Relaxed structures: WS2 on Mo0.75W0.25Se2

In the stack, the two sheets are strained by up to about 3% to share a cell.

The stack (Mo9S26Se24W16), relaxed in r2SCAN+rVV10:
75
Lattice="11.45 0 0 -5.725 9.916 0 0 0 23.9578" pbc="T T F"
Se 7.634 0.001 7.001
Se 4.771 1.653 6.998
Se 10.495 1.653 7.001
Se 1.909 3.306 7.001
Se 7.634 3.304 7.001
Se -0.954 4.958 6.998
Se 4.77 4.958 7.001
Se -3.816 6.612 7.001
Se 1.909 6.61 7.001
Se -0.955 8.263 7.001
Se 4.771 8.263 6.998
Se -3.816 9.915 7.001
Mo 5.722 0.005 8.662
Mo 2.869 1.652 8.662
W 8.587 1.653 8.663
Mo -0.002 3.311 8.661
Mo 5.722 3.301 8.663
Mo -2.857 4.958 8.662
W 2.863 4.958 8.664
Mo -0.002 6.606 8.662
Mo 5.722 6.615 8.662
W -2.862 8.262 8.663
Mo 2.867 8.264 8.662
Mo 5.722 9.911 8.661
Se 7.632 0.003 10.324
Se -0.955 1.654 10.319
Se 4.772 1.651 10.328
Se 1.911 3.304 10.323
Se 7.635 3.307 10.325
Se -0.952 4.96 10.326
Se 4.77 4.958 10.327
Se -3.817 6.611 10.326
Se 1.908 6.61 10.327
Se -0.955 8.263 10.327
Se 4.767 8.263 10.325
Se -3.817 9.912 10.322
S 2.072 0.682 13.835
S 10.438 1.44 13.837
S 7.355 2.202 13.831
S 4.273 2.968 13.83
S 1.187 3.732 13.833
S -1.895 4.491 13.832
S 6.475 5.254 13.829
S 3.394 6.018 13.83
S 0.31 6.781 13.829
S -2.772 7.544 13.83
S 5.598 8.306 13.833
S 2.514 9.066 13.832
S -0.57 9.833 13.829
W 0.31 0.17 15.396
W 8.677 0.932 15.396
W 5.595 1.696 15.394
W 2.512 2.46 15.395
W -0.572 3.221 15.396
W 7.796 3.983 15.394
W 4.714 4.747 15.394
W 1.631 5.511 15.394
W -1.451 6.272 15.394
W 6.916 7.035 15.394
W 3.834 7.797 15.394
W 0.75 8.56 15.393
W -2.332 9.324 15.394
S 2.071 0.679 16.958
S 10.439 1.441 16.958
S 7.356 2.204 16.957
S 4.274 2.967 16.957
S 1.191 3.73 16.957
S -1.892 4.493 16.957
S 6.476 5.255 16.957
S 3.393 6.018 16.957
S 0.311 6.781 16.957
S -2.773 7.543 16.957
S 5.595 8.306 16.957
S 2.511 9.068 16.957
S -0.571 9.832 16.956
